Relaxed structures from a DFT study of the gas-phase abstraction Ru(dmbd)(CO)3 + H → Ru(CH3C(CH2)C(CH2)CH2)(CO)3 + H2; dmbd: 2,3-dimethylbutadiene

They can include metastable forms and fragments. Learned potentials proposed many of the starting structures.

The reactants' complex (9 C, 11 H, 3 O and 1 Ru atoms, doublet), relaxed in ωB97X-D3(BJ):
24
pbc="F F F"
Ru 0.436 0.492 1.356
C -2.085 0.163 -1.273
H -2.697 0.871 -1.838
H -2.614 -0.587 -0.682
C -0.734 0.249 -1.297
C -0.054 1.281 -2.169
H -0.797 1.948 -2.629
H 0.509 0.782 -2.975
H 0.65 1.899 -1.597
C 0.11 -0.736 -0.574
C 1.482 -0.519 -0.373
H 2.098 -1.365 -0.057
H 2.009 0.277 -0.897
C -0.461 -2.121 -0.343
H -0.622 -2.607 -1.321
H -1.427 -2.112 0.18
H 0.237 -2.741 0.236
C -0.024 -1.094 2.43
O -0.285 -1.97 3.114
C -0.604 1.73 2.388
O -1.147 2.522 3.007
C 2.113 0.799 2.167
O 3.137 1 2.635
H 0.771 1.84 0.51
